Relaxed structures: C2/c SrGeO3(11-1) on Cmc21 K2S3(010)

2 cells of SrGeO3(11-1) on 3 of K2S3(010), with [1-10] along [100]; the film is strained by +0.8% and −2.6% in the plane and +1.2% along its normal. The learned potential PET-MAD placed the film on the substrate, for up to three pairs of terminations. DFT then relaxed up to 6 Å on each side of the interface, with the rest of the substrate held and the rest of the film rigid, and the same atoms of each slab alone.

The interface (48 Ge, 48 K, 144 O, 72 S and 48 Sr atoms), relaxed in r2SCAN+rVV10:
360
Lattice="7.2722 0 0 0 22.0391 0 0 0 57.6" pbc="T T F"
S 0.013 2.17 6.756
S 0.013 9.516 6.756
S 0.013 16.863 6.756
S 1.71 1.093 7.286
S 5.565 1.124 7.267
S 1.71 8.439 7.286
S 5.565 8.47 7.267
S 1.71 15.785 7.286
S 5.565 15.817 7.267
K 7.266 5.798 7.566
K 7.266 13.145 7.566
K 7.266 20.491 7.566
K 3.621 3.394 8.184
K 3.621 10.74 8.184
K 3.621 18.086 8.184
K 3.641 -0.002 9.605
K 3.641 7.344 9.605
K 3.641 14.691 9.605
K 0.001 2.008 9.808
K 0.001 9.354 9.808
K 0.001 16.701 9.808
S 5.591 4.847 10.246
S 1.674 4.85 10.248
S 1.674 12.197 10.248
S 5.591 12.193 10.246
S 1.674 19.543 10.248
S 5.591 19.54 10.246
S 7.267 6.008 10.711
S 7.267 13.354 10.711
S 7.267 20.7 10.711
S 3.635 2.368 11.661
S 3.635 9.714 11.661
S 3.635 17.061 11.661
S 1.973 1.186 12.112
S 5.3 1.186 12.112
S 1.973 8.532 12.112
S 5.3 8.532 12.112
S 1.973 15.878 12.112
S 5.3 15.878 12.112
K 3.636 5.715 12.66
K 3.636 13.062 12.66
K 3.636 20.408 12.66
K 0 3.683 12.96
K 0 11.029 12.96
K 0 18.376 12.96
K 0 0.01 14.428
K 0 7.356 14.428
K 0 14.702 14.428
K 3.636 2.042 14.727
K 3.636 9.389 14.727
K 3.636 16.735 14.727
S 1.973 4.859 15.276
S 5.3 4.859 15.276
S 1.973 12.205 15.276
S 5.3 12.205 15.276
S 1.973 19.552 15.276
S 5.3 19.552 15.276
S 3.636 6.037 15.726
S 3.636 13.383 15.726
S 3.636 20.729 15.726
S 0 2.363 16.597
S 0 9.71 16.597
S 0 17.056 16.597
S 1.663 1.186 17.048
S 5.609 1.186 17.048
S 1.663 8.532 17.048
S 5.609 8.532 17.048
S 1.663 15.878 17.048
S 5.609 15.878 17.048
K 0 5.715 17.596
K 0 13.062 17.596
K 0 20.408 17.596
K 3.636 3.683 17.896
K 3.636 11.029 17.896
K 3.636 18.376 17.896
K 3.636 0.01 19.363
K 3.636 7.356 19.363
K 3.636 14.702 19.363
K 0 2.042 19.663
K 0 9.389 19.663
K 0 16.735 19.663
S 1.663 4.859 20.212
S 5.609 4.859 20.212
S 1.663 12.205 20.212
S 5.609 12.205 20.212
S 1.663 19.552 20.212
S 5.609 19.552 20.212
S 0.006 6.055 20.625
S 7.267 13.377 20.704
S 0 20.738 20.653
S 3.598 2.386 21.336
S 3.728 9.771 21.609
S 5.237 1.151 21.774
S 1.948 1.221 21.869
S 2.061 8.571 21.941
S 3.579 16.99 22.085
S 5.386 8.664 22.238
S 5.277 15.782 22.207
K 3.673 5.811 22.398
K 7.063 3.475 22.547
K 3.614 20.587 22.495
K 3.675 13.034 22.651
K 0.234 11.016 22.86
S 1.932 15.945 22.873
K 6.953 18.378 23.128
K 0.196 6.965 23.776
K 3.728 1.897 24.342
S 1.828 4.408 24.397
S 5.146 4.688 24.912
K 2.755 17.972 25.325
S 3.25 5.445 25.441
K 4.488 8.629 25.525
S 2.617 11.309 25.464
S 2.697 21.258 25.484
S 4.37 12.402 25.763
K 0.742 13.944 25.796
O 0.115 18.319 25.9
S 6.043 21.873 25.917
O 7.206 7.692 26.177
K 0.343 2.579 26.31
S 4.15 0.043 26.739
S 5.849 11.401 26.845
Ge 6.594 17.363 27.063
O 6.782 15.66 27.246
O 4.778 17.529 27.23
Ge 6.725 6.469 27.273
O 6.969 4.794 27.527
O 4.94 6.641 27.478
Sr 0.843 20.376 27.69
Sr 0.95 9.451 27.766
Sr 4.479 4.053 27.883
Sr 4.539 14.812 27.883
O 2.027 14.02 28.038
O 2.129 3.011 28.08
O 3.104 8.586 28.249
O 2.871 19.35 28.378
O 0.001 18.013 28.63
Ge 3.804 17.973 28.69
O 0.192 7.134 28.812
Ge 3.836 7.136 28.774
O 1.915 0.082 29.13
Ge 2.381 1.73 29.171
O 1.956 11.114 29.221
Ge 2.3 12.781 29.174
O 3.216 16.459 29.273
O 4.176 1.721 29.395
O 3.177 5.656 29.365
O 4.095 12.826 29.427
Sr 0.889 4.737 29.737
Sr 4.44 10.26 29.739
Sr 0.853 15.724 29.661
Sr 4.32 21.128 29.693
O 6.879 20.375 30.042
O 5.85 3.806 30.124
O 6.928 9.441 30.135
O 5.854 14.826 30.113
O 4.836 18.547 30.051
O 4.853 7.677 30.161
Ge 6.625 18.68 30.161
Ge 6.652 7.749 30.274
O 1.615 2.283 30.713
Ge 5.192 2.346 30.74
O 1.559 13.364 30.718
Ge 5.17 13.39 30.754
O 5.872 11.958 31.343
O 5.898 0.927 31.359
O 7.051 17.556 31.374
O 6.993 6.576 31.469
Sr 0.776 21.957 31.605
Sr 4.511 5.521 31.717
Sr 0.798 10.981 31.657
Sr 4.495 16.526 31.715
O 3.335 10.072 31.923
O 3.326 21.073 31.905
O 4.122 2.888 32.08
O 4.112 13.928 32.097
Ge 2.329 2.921 32.235
O 1.972 4.589 32.195
Ge 2.312 13.958 32.241
O 1.973 15.629 32.195
O 3.396 7.166 33.082
Ge 3.018 8.822 33.057
O 3.396 18.185 33.082
Ge 3.018 19.841 33.057
O 1.225 8.842 33.239
O 1.225 19.861 33.239
O 1.988 1.717 33.396
O 1.988 12.736 33.396
Sr 4.54 0.761 33.635
Sr 0.856 6.223 33.578
Sr 4.54 11.781 33.635
Sr 0.856 17.243 33.578
O 5.615 5.209 33.865
O 5.615 16.229 33.865
O 6.706 10.743 33.998
O 6.706 21.763 33.998
Ge 0.171 9.341 34.614
O 3.763 9.396 34.593
Ge 0.171 20.361 34.614
O 3.763 20.415 34.593
Ge 5.983 4.033 35.039
Ge 5.983 15.053 35.039
O 5.642 2.37 35.075
O 5.642 13.39 35.075
O 0.505 4.111 35.204
O 6.763 7.908 35.244
O 0.505 15.131 35.204
O 6.763 18.927 35.244
Sr 0.867 1.497 35.583
Sr 4.504 7.007 35.583
Sr 0.867 12.517 35.583
Sr 4.504 18.027 35.583
O 2.241 6.107 35.926
O 2.241 17.126 35.926
O 1.226 9.904 35.962
O 1.226 20.924 35.962
O 3.36 0.625 36.09
Ge 3.021 9.982 36.126
O 3.36 11.645 36.09
Ge 3.021 21.001 36.126
O 5.24 4.621 36.57
Ge 1.561 4.671 36.552
O 5.24 15.641 36.57
Ge 1.561 15.691 36.552
O 2.296 3.266 37.165
O 2.296 14.286 37.165
O 3.39 8.808 37.301
O 3.39 19.827 37.301
Sr 4.464 2.231 37.531
Sr 4.464 13.25 37.531
Sr 0.876 7.788 37.588
Sr 0.876 18.808 37.588
O 7.013 1.278 37.768
O 7.013 12.298 37.768
O 0.507 5.167 37.928
O 0.507 16.187 37.928
Ge 5.986 5.192 38.108
O 5.614 6.849 38.086
Ge 5.986 16.212 38.108
O 5.614 17.869 38.086
Ge 6.679 0.075 38.935
Ge 6.679 11.094 38.935
O 7.058 9.438 38.961
O 7.058 20.458 38.961
O 4.887 0.095 39.118
O 4.887 11.115 39.118
O 5.649 3.99 39.274
O 5.649 15.009 39.274
Sr 0.929 3.034 39.513
Sr 4.517 8.496 39.456
Sr 0.929 14.054 39.513
Sr 4.517 19.516 39.456
O 2.004 7.482 39.743
O 2.004 18.502 39.743
O 3.095 1.997 39.876
O 3.095 13.016 39.876
O 0.152 0.649 40.471
Ge 3.833 0.595 40.492
Ge 3.833 11.614 40.492
O 0.152 11.668 40.471
Ge 2.372 6.306 40.917
Ge 2.372 17.326 40.917
O 2.031 4.643 40.953
O 2.031 15.663 40.953
O 4.166 6.384 41.082
O 3.152 10.181 41.122
O 4.166 17.403 41.082
O 3.152 21.2 41.122
Sr 4.529 3.77 41.461
Sr 0.893 9.28 41.461
Sr 4.529 14.79 41.461
Sr 0.893 20.299 41.461
O 4.888 1.157 41.84
O 5.903 8.38 41.804
O 4.888 12.177 41.84
O 5.903 19.399 41.804
Ge 6.682 1.235 42.004
O 7.021 2.898 41.968
Ge 6.682 12.254 42.004
O 7.021 13.918 41.968
O 1.629 6.894 42.449
Ge 5.223 6.944 42.431
O 1.629 17.913 42.449
Ge 5.223 17.964 42.431
O 5.958 5.539 43.043
O 5.958 16.558 43.043
O 7.051 0.061 43.179
O 7.051 11.081 43.179
Sr 0.853 4.503 43.409
Sr 0.853 15.523 43.409
Sr 4.537 10.061 43.466
Sr 4.537 21.081 43.466
O 3.403 3.551 43.646
O 3.403 14.571 43.646
O 4.168 7.44 43.806
O 4.168 18.46 43.806
Ge 2.375 7.465 43.986
O 2.004 9.122 43.964
Ge 2.375 18.484 43.986
O 2.004 20.142 43.964
Ge 3.075 2.355 44.833
Ge 3.075 13.374 44.833
O 3.426 0.693 44.856
O 3.426 11.712 44.856
O 1.277 2.403 45.013
O 1.277 13.422 45.013
O 2.074 6.208 45.112
O 2.074 17.228 45.112
Sr 0.903 10.782 45.327
Sr 0.903 21.802 45.327
Sr 4.603 5.322 45.409
Sr 4.603 16.342 45.409
O 5.668 9.722 45.561
O 5.668 20.741 45.561
O 6.768 4.337 45.727
O 6.768 15.356 45.727
Ge 0.208 2.923 46.355
O 3.763 3.007 46.366
Ge 0.208 13.943 46.355
O 3.763 14.027 46.366
Ge 6.023 8.609 46.795
Ge 6.023 19.628 46.795
O 0.54 8.689 46.907
O 0.54 19.709 46.907
O 6.821 1.47 46.983
O 5.744 6.907 46.954
O 6.821 12.49 46.983
O 5.744 17.927 46.954
Sr 0.995 6.13 47.219
Sr 0.995 17.149 47.219
Sr 4.537 0.592 47.538
Sr 4.537 11.611 47.538
O 1.184 3.571 47.732
O 2.245 10.682 47.693
O 1.184 14.591 47.732
O 2.245 21.702 47.693
Ge 3.001 3.507 47.933
Ge 3.001 14.527 47.933
O 3.425 5.157 48.011
O 3.425 16.176 48.011
Ge 1.587 9.205 48.291
O 5.308 9.278 48.277
Ge 1.587 20.224 48.291
O 5.308 20.298 48.277
O 2.358 7.724 48.602
O 2.358 18.744 48.602
O 3.208 2.234 49.029
O 3.208 13.253 49.029
Sr 0.875 1.213 49.168
Sr 4.454 6.999 49.224
Sr 0.875 12.233 49.168
Sr 4.454 18.018 49.224
O 0.626 9.749 49.671
O 0.626 20.768 49.671
O 5.852 0.425 49.839
O 5.852 11.445 49.839
Ge 6.087 9.748 49.916
Ge 6.087 20.768 49.916
O 5.565 8.423 50.819
O 5.565 19.442 50.819

The strained slab of C2/c SrGeO3(11-1) alone (48 Ge, 144 O and 48 Sr atoms), relaxed in r2SCAN+rVV10:
240
Lattice="7.2722 0 0 0 22.0391 0 0 0 38.4" pbc="T T F"
O 7.181 7.805 6.876
O 7.173 18.828 6.877
Ge 6.606 6.527 7.816
Ge 6.603 17.547 7.816
O 6.819 4.828 7.93
O 6.819 15.849 7.927
O 4.799 6.576 8.065
O 4.795 17.595 8.066
Sr 0.939 9.293 8.495
Sr 0.936 20.314 8.495
Sr 4.526 4.068 8.557
Sr 4.52 15.088 8.555
O 2.182 3.066 8.707
O 2.178 14.083 8.706
O 3.041 8.581 9.118
O 3.035 19.598 9.123
Ge 3.817 7.1 9.434
Ge 3.814 18.118 9.436
O 0.089 7.029 9.457
O 0.086 18.048 9.457
O 1.969 0.127 9.717
O 1.968 11.146 9.72
Ge 2.39 1.78 9.79
Ge 2.389 12.799 9.791
O 4.207 1.721 9.996
O 3.163 5.616 10.03
O 4.206 12.742 9.995
O 3.161 16.634 10.032
Sr 0.863 4.697 10.207
Sr 0.861 15.716 10.205
Sr 4.387 10.186 10.516
Sr 4.385 21.205 10.516
O 5.842 14.839 10.748
O 5.843 3.819 10.75
O 4.853 7.62 10.826
O 6.922 9.402 10.77
O 4.851 18.639 10.827
O 6.92 20.422 10.77
Ge 6.643 7.699 10.936
Ge 6.641 18.719 10.936
O 1.631 2.278 11.36
Ge 5.187 2.361 11.373
O 1.63 13.299 11.361
Ge 5.186 13.381 11.372
O 5.892 0.939 11.999
O 5.891 11.959 11.997
O 6.994 6.582 12.169
O 6.994 17.602 12.169
Sr 0.789 10.981 12.319
Sr 0.788 22 12.319
Sr 4.494 5.521 12.398
Sr 4.493 16.54 12.399
O 3.314 10.102 12.618
O 3.314 21.122 12.618
O 4.114 2.881 12.713
O 4.114 13.9 12.713
Ge 2.316 2.931 12.895
O 1.968 4.596 12.861
Ge 2.316 13.951 12.895
O 1.97 15.617 12.863
Ge 3.018 8.836 13.74
Ge 3.018 19.856 13.74
O 3.396 7.181 13.765
O 3.396 18.2 13.765
O 1.225 8.857 13.922
O 1.225 19.876 13.922
O 1.988 1.732 14.079
O 1.988 12.751 14.079
Sr 4.54 0.776 14.318
Sr 0.856 6.238 14.26
Sr 4.54 11.796 14.318
Sr 0.856 17.258 14.26
O 5.614 5.224 14.547
O 5.614 16.244 14.547
O 6.706 10.758 14.68
O 6.706 21.778 14.68
Ge 0.171 9.356 15.297
O 3.763 9.41 15.275
Ge 0.171 20.376 15.297
O 3.763 20.43 15.275
Ge 5.983 4.048 15.721
Ge 5.983 15.068 15.721
O 5.642 2.385 15.758
O 5.642 13.405 15.758
O 0.504 4.126 15.887
O 6.762 7.923 15.926
O 0.504 15.146 15.887
O 6.762 18.942 15.926
Sr 0.867 1.512 16.265
Sr 4.503 7.022 16.265
Sr 0.867 12.532 16.265
Sr 4.503 18.042 16.265
O 2.241 6.122 16.608
O 1.226 9.919 16.644
O 2.241 17.141 16.608
O 1.226 20.939 16.644
O 3.36 0.64 16.773
Ge 3.02 9.996 16.808
O 3.36 11.66 16.773
Ge 3.02 21.016 16.808
Ge 1.561 4.686 17.235
Ge 1.561 15.706 17.235
O 5.24 4.636 17.253
O 5.24 15.656 17.253
O 2.296 3.281 17.848
O 2.296 14.301 17.848
O 3.39 8.823 17.984
O 3.39 19.842 17.984
Sr 4.463 2.245 18.214
Sr 4.463 13.265 18.214
Sr 0.876 7.803 18.271
Sr 0.876 18.823 18.271
O 7.013 1.293 18.451
O 7.013 12.313 18.451
O 0.507 5.182 18.61
O 0.507 16.202 18.61
Ge 5.986 5.207 18.79
O 5.614 6.864 18.768
Ge 5.986 16.226 18.79
O 5.614 17.884 18.768
Ge 6.679 0.09 19.618
O 7.057 9.453 19.643
Ge 6.679 11.109 19.618
O 7.057 20.473 19.643
O 4.887 0.11 19.8
O 4.887 11.13 19.8
O 5.649 4.005 19.957
O 5.649 15.024 19.957
Sr 4.517 8.511 20.138
Sr 4.517 19.531 20.138
Sr 0.929 3.049 20.196
Sr 0.929 14.069 20.196
O 2.004 7.497 20.425
O 2.004 18.517 20.425
O 3.095 2.011 20.558
O 3.095 13.031 20.558
Ge 3.833 0.61 21.175
O 0.152 0.664 21.154
Ge 3.833 11.629 21.175
O 0.152 11.683 21.154
O 2.031 4.658 21.636
Ge 2.372 6.321 21.599
O 2.031 15.678 21.636
Ge 2.372 17.341 21.599
O 4.166 6.399 21.765
O 3.151 10.196 21.804
O 4.166 17.418 21.765
O 3.151 21.215 21.804
Sr 4.529 3.785 22.143
Sr 0.892 9.295 22.144
Sr 4.529 14.804 22.143
Sr 0.892 20.314 22.144
O 4.888 1.172 22.522
O 5.903 8.395 22.486
O 4.888 12.192 22.522
O 5.903 19.414 22.486
Ge 6.682 1.25 22.686
O 7.021 2.913 22.651
Ge 6.682 12.269 22.686
O 7.021 13.932 22.651
O 1.629 6.909 23.131
Ge 5.223 6.959 23.113
O 1.629 17.928 23.131
Ge 5.223 17.979 23.113
O 5.957 5.554 23.726
O 5.957 16.573 23.726
O 7.051 0.076 23.862
O 7.051 11.095 23.862
Sr 0.853 4.518 24.092
Sr 4.537 10.076 24.149
Sr 0.853 15.538 24.092
Sr 4.537 21.096 24.149
O 3.402 3.566 24.329
O 3.402 14.586 24.329
O 4.168 7.455 24.488
O 4.168 18.475 24.488
O 2.003 9.137 24.646
O 2.003 20.156 24.646
Ge 2.375 7.48 24.668
Ge 2.375 18.499 24.668
O 3.425 0.707 25.539
Ge 3.075 2.369 25.515
O 3.425 11.727 25.539
Ge 3.075 13.389 25.515
O 1.277 2.418 25.696
O 1.277 13.437 25.696
O 2.074 6.223 25.794
O 2.074 17.243 25.794
Sr 0.903 10.797 26.01
Sr 0.903 21.817 26.01
Sr 4.602 5.337 26.092
Sr 4.602 16.356 26.092
O 5.668 9.737 26.244
O 5.668 20.756 26.244
O 6.768 4.352 26.41
O 6.768 15.371 26.41
Ge 0.208 2.938 27.038
O 3.763 3.022 27.049
Ge 0.208 13.958 27.038
O 3.763 14.041 27.049
Ge 6.023 8.623 27.478
Ge 6.023 19.643 27.478
O 5.744 6.922 27.636
O 0.54 8.704 27.589
O 5.744 17.942 27.636
O 0.54 19.724 27.589
O 6.821 1.485 27.666
O 6.821 12.505 27.666
Sr 0.995 6.144 27.901
Sr 0.995 17.164 27.901
Sr 4.537 0.607 28.221
Sr 4.537 11.626 28.221
O 1.184 3.586 28.414
O 2.245 10.697 28.376
O 1.184 14.606 28.414
O 2.245 21.717 28.376
Ge 3.001 3.522 28.616
Ge 3.001 14.542 28.616
O 3.425 5.172 28.694
O 3.425 16.191 28.694
Ge 1.587 9.22 28.974
O 5.308 9.293 28.959
Ge 1.587 20.239 28.974
O 5.308 20.313 28.959
O 2.358 7.739 29.285
O 2.358 18.759 29.285
O 3.208 2.249 29.712
O 3.208 13.268 29.712
Sr 0.875 1.228 29.851
Sr 4.454 7.014 29.907
Sr 0.875 12.248 29.851
Sr 4.454 18.033 29.907
O 0.625 9.764 30.354
O 0.625 20.783 30.354
O 5.852 0.44 30.521
O 5.852 11.46 30.521
Ge 6.087 9.763 30.599
Ge 6.087 20.783 30.599
O 5.565 8.438 31.502
O 5.565 19.457 31.502

The interface (48 Ge, 48 K, 144 O, 72 S and 48 Sr atoms), relaxed in r2SCAN+rVV10:
360
Lattice="7.2722 0 0 0 22.0391 0 0 0 57.6" pbc="T T F"
K 7.259 7.215 6.915
K 7.259 14.561 6.915
K 7.259 21.907 6.915
K 3.628 2.218 7.067
K 3.628 9.565 7.067
K 3.628 16.911 7.067
S 1.964 4.879 7.515
S 5.305 4.864 7.523
S 1.964 12.225 7.515
S 5.305 12.21 7.523
S 1.964 19.572 7.515
S 5.305 19.557 7.523
S 3.638 6.049 7.95
S 3.638 13.395 7.95
S 3.638 20.742 7.95
S 7.269 2.369 8.867
S 7.269 9.716 8.867
S 7.269 17.062 8.867
S 1.675 1.192 9.313
S 5.589 1.197 9.309
S 1.675 8.538 9.313
S 5.589 8.544 9.309
S 1.675 15.885 9.313
S 5.589 15.89 9.309
K 0.001 5.654 9.91
K 0.001 13 9.91
K 0.001 20.346 9.91
K 3.631 3.748 10.184
K 3.631 11.095 10.184
K 3.631 18.441 10.184
K 3.636 0.01 11.651
K 3.636 7.356 11.651
K 3.636 14.702 11.651
K 0 2.042 11.951
K 0 9.389 11.951
K 0 16.735 11.951
S 1.663 4.859 12.5
S 5.609 4.859 12.5
S 1.663 12.205 12.5
S 5.609 12.205 12.5
S 1.663 19.552 12.5
S 5.609 19.552 12.5
S 0 6.037 12.95
S 0 13.383 12.95
S 0 20.729 12.95
S 3.636 2.363 13.821
S 3.636 9.71 13.821
S 3.636 17.056 13.821
S 1.973 1.186 14.271
S 5.3 1.186 14.271
S 1.973 8.532 14.271
S 5.3 8.532 14.271
S 1.973 15.878 14.271
S 5.3 15.878 14.271
K 3.636 5.715 14.82
K 3.636 13.062 14.82
K 3.636 20.408 14.82
K 0 3.683 15.12
K 0 11.029 15.12
K 0 18.376 15.12
K 0 0.01 16.587
K 0 7.356 16.587
K 0 14.702 16.587
K 3.636 2.042 16.887
K 3.636 9.389 16.887
K 3.636 16.735 16.887
S 1.973 4.859 17.435
S 5.3 4.859 17.435
S 1.973 12.205 17.435
S 5.3 12.205 17.435
S 1.973 19.552 17.435
S 5.3 19.552 17.435
S 3.636 6.037 17.886
S 3.636 13.383 17.886
S 3.636 20.729 17.886
S 0 2.363 18.756
S 0 9.71 18.756
S 0 17.056 18.756
S 1.663 1.186 19.207
S 5.609 1.186 19.207
S 1.663 8.532 19.207
S 5.609 8.532 19.207
S 1.663 15.878 19.207
S 5.609 15.878 19.207
K 0 5.715 19.756
K 0 13.062 19.756
K 0 20.408 19.756
K 3.633 11.006 19.885
K 3.624 3.658 19.981
K 3.552 18.321 19.975
K 3.617 14.573 21.336
K 3.562 21.857 21.379
K 3.763 7.395 21.82
K 0.065 9.38 21.941
S 5.557 19.482 21.921
K 7.164 16.681 21.961
S 1.674 12.058 22.105
S 5.51 12.082 22.199
S 1.635 19.385 22.35
S 5.369 4.751 22.567
S 1.541 5.175 22.621
S 7.262 13.116 22.731
S 7.181 20.45 22.808
S 6.932 6.071 22.914
K 7.103 2.106 23.134
S 3.842 16.997 23.397
S 2.311 15.698 23.917
S 3.111 9.695 24.346
S 2.459 0.396 24.42
S 4.494 0.82 24.377
K 4.587 19.794 24.644
S 5.421 16.756 24.742
K 2.589 12.927 24.924
K 3.087 3.427 24.986
K 5.897 11.466 25.079
S 4.53 8.411 25.198
S 1.34 9.908 25.448
K 1.025 18.022 25.355
K 1.308 6.89 25.477
O 0.368 2.779 25.821
S 2.058 20.901 25.762
O 0.215 13.307 26.147
Ge 6.851 3.823 26.905
Ge 6.902 14.634 27.044
O 5.037 3.723 27.078
O 7.076 5.52 27.086
O 5.107 14.523 27.222
O 7.171 16.32 27.173
Sr 1.175 0.9 27.528
Sr 4.772 6.352 27.624
Sr 4.674 17.083 27.613
O 2.283 18.214 27.831
O 2.282 7.159 27.89
Sr 1.164 11.77 27.868
O 3.251 1.75 28.137
O 3.355 12.536 28.071
O 0.242 3.2 28.505
Ge 4.063 3.198 28.496
Ge 4.046 14.032 28.543
O 0.313 14.113 28.697
Ge 2.552 19.488 28.933
Ge 2.56 8.395 29.016
O 3.405 4.685 29.068
O 3.323 15.501 29.081
O 4.373 19.478 29.087
O 2.158 21.152 29.066
O 4.376 8.403 29.195
O 2.203 10.058 29.155
Sr 1.062 16.504 29.441
Sr 1.076 5.465 29.477
Sr 4.543 0.041 29.589
Sr 4.612 10.959 29.7
O 7.093 0.815 29.855
O 5.057 2.65 29.899
O 6.062 6.352 29.921
O 6.009 17.376 29.87
Ge 6.844 2.511 30.01
O 7.089 11.776 30.049
O 5.006 13.533 29.99
Ge 6.798 13.48 30.155
O 1.802 7.803 30.55
O 1.815 18.886 30.492
Ge 5.36 18.852 30.467
Ge 5.39 7.79 30.559
O 6.073 20.275 31.087
O 7.255 3.622 31.238
O 6.085 9.226 31.159
O 7.118 14.631 31.364
Sr 0.973 21.258 31.423
Sr 4.701 4.651 31.546
Sr 0.998 10.175 31.54
Sr 4.68 15.697 31.548
O 3.537 0.103 31.749
O 3.522 11.086 31.784
O 4.307 18.335 31.832
O 4.326 7.275 31.905
O 2.206 5.546 32.046
O 2.175 16.602 32.005
Ge 2.514 18.277 32.033
Ge 2.53 7.217 32.083
Ge 3.218 1.34 32.891
O 3.596 2.996 32.916
Ge 3.218 12.36 32.891
O 3.596 14.016 32.916
O 1.425 1.32 33.073
O 1.425 12.34 33.073
O 2.188 8.445 33.23
O 2.188 19.465 33.23
Sr 1.056 3.939 33.411
Sr 1.056 14.958 33.411
Sr 4.74 9.4 33.469
Sr 4.74 20.42 33.469
O 5.814 4.952 33.698
O 5.814 15.972 33.698
O 6.906 10.438 33.831
O 6.906 21.458 33.831
Ge 0.371 0.82 34.448
O 3.963 0.766 34.426
Ge 0.371 11.84 34.448
O 3.963 11.786 34.426
Ge 6.183 6.128 34.872
O 5.842 7.792 34.908
Ge 6.183 17.148 34.872
O 5.842 18.811 34.908
O 0.705 6.051 35.038
O 0.705 17.07 35.038
O 6.962 2.254 35.077
O 6.962 13.274 35.077
Sr 4.703 3.155 35.416
Sr 1.067 8.665 35.416
Sr 4.703 14.174 35.416
Sr 1.067 19.684 35.416
O 1.426 0.258 35.795
O 2.441 4.055 35.759
O 1.426 11.277 35.795
O 2.441 15.075 35.759
O 3.56 9.537 35.924
O 3.56 20.556 35.924
Ge 3.22 0.18 35.959
Ge 3.22 11.2 35.959
Ge 1.761 5.49 36.386
O 5.44 5.541 36.404
Ge 1.761 16.51 36.386
O 5.44 16.56 36.404
O 2.496 6.896 36.999
O 2.496 17.915 36.999
O 3.59 1.354 37.135
O 3.59 12.374 37.135
Sr 1.076 2.373 37.422
Sr 4.663 7.931 37.365
Sr 1.076 13.393 37.422
Sr 4.663 18.951 37.365
O 7.213 8.883 37.602
O 7.213 19.903 37.602
O 0.707 4.995 37.761
O 0.707 16.014 37.761
O 5.814 3.313 37.919
Ge 6.186 4.97 37.941
O 5.814 14.332 37.919
Ge 6.186 15.989 37.941
O 7.258 0.723 38.794
Ge 6.879 10.087 38.769
O 7.258 11.743 38.794
Ge 6.879 21.107 38.769
O 5.087 10.067 38.951
O 5.087 21.086 38.951
O 5.849 6.172 39.108
O 5.849 17.192 39.108
Sr 4.717 1.666 39.289
Sr 1.129 7.128 39.347
Sr 4.717 12.685 39.289
Sr 1.129 18.147 39.347
O 2.204 2.68 39.576
O 2.204 13.699 39.576
O 3.295 8.165 39.709
O 3.295 19.185 39.709
O 0.352 9.513 40.304
Ge 4.032 9.567 40.326
O 0.352 20.533 40.304
Ge 4.032 20.587 40.326
Ge 2.572 3.856 40.75
O 2.231 5.519 40.787
Ge 2.572 14.875 40.75
O 2.231 16.538 40.787
O 4.366 3.778 40.916
O 4.366 14.798 40.916
O 3.352 11.001 40.955
O 3.352 22.02 40.955
Sr 1.093 0.882 41.295
Sr 4.729 6.392 41.294
Sr 1.093 11.902 41.295
Sr 4.729 17.411 41.294
O 6.103 1.782 41.637
O 6.103 12.802 41.637
O 5.088 9.004 41.673
O 5.088 20.024 41.673
O 7.221 7.264 41.802
Ge 6.882 8.927 41.837
O 7.221 18.283 41.802
Ge 6.882 19.947 41.837
Ge 5.423 3.218 42.264
O 1.829 3.268 42.282
Ge 5.423 14.237 42.264
O 1.829 14.287 42.282
O 6.158 4.623 42.877
O 6.158 15.643 42.877
O 7.251 10.101 43.013
O 7.251 21.12 43.013
Sr 1.053 5.659 43.243
Sr 1.053 16.678 43.243
Sr 4.737 0.101 43.3
Sr 4.737 11.12 43.3
O 3.602 6.611 43.48
O 3.602 17.63 43.48
O 4.368 2.722 43.639
O 4.368 13.741 43.639
O 2.204 1.04 43.798
Ge 2.575 2.697 43.819
O 2.204 12.059 43.798
Ge 2.575 13.717 43.819
Ge 3.275 7.807 44.666
O 3.626 9.469 44.69
Ge 3.275 18.827 44.666
O 3.626 20.489 44.69
O 1.477 7.759 44.847
O 1.477 18.779 44.847
O 2.274 3.953 44.945
O 2.274 14.973 44.945
Sr 4.803 4.84 45.243
Sr 1.103 10.399 45.161
Sr 4.803 15.859 45.243
Sr 1.103 21.419 45.161
O 5.868 0.44 45.395
O 5.868 11.46 45.395
O 6.968 5.825 45.561
O 6.968 16.845 45.561
Ge 0.408 7.239 46.189
O 3.963 7.155 46.2
O 3.963 18.174 46.2
Ge 0.408 18.258 46.189
Ge 6.223 1.553 46.629
Ge 6.223 12.573 46.629
O 0.74 1.473 46.74
O 0.74 12.492 46.74
O 5.944 3.255 46.787
O 7.021 8.691 46.817
O 5.944 14.274 46.787
O 7.021 19.711 46.817
Sr 1.195 4.032 47.052
Sr 1.195 15.052 47.052
Sr 4.737 9.57 47.371
Sr 4.737 20.59 47.371
O 2.445 10.499 47.527
O 2.445 21.519 47.527
O 1.384 6.59 47.565
O 1.384 17.61 47.565
O 3.625 5.005 47.845
Ge 3.201 6.655 47.766
O 3.625 16.025 47.845
Ge 3.201 17.674 47.766
O 5.508 0.884 48.11
Ge 1.787 0.957 48.125
O 5.508 11.903 48.11
Ge 1.787 11.977 48.125
O 2.558 2.438 48.436
O 2.558 13.457 48.436
O 3.408 7.928 48.862
O 3.408 18.948 48.862
Sr 1.075 8.948 49.002
Sr 1.075 19.968 49.002
Sr 4.654 3.163 49.057
Sr 4.654 14.182 49.057
O 0.826 0.413 49.505
O 0.826 11.433 49.505
Ge 6.287 0.414 49.749
O 6.052 9.737 49.672
Ge 6.287 11.433 49.749
O 6.052 20.756 49.672
O 5.765 1.739 50.652
O 5.765 12.759 50.652
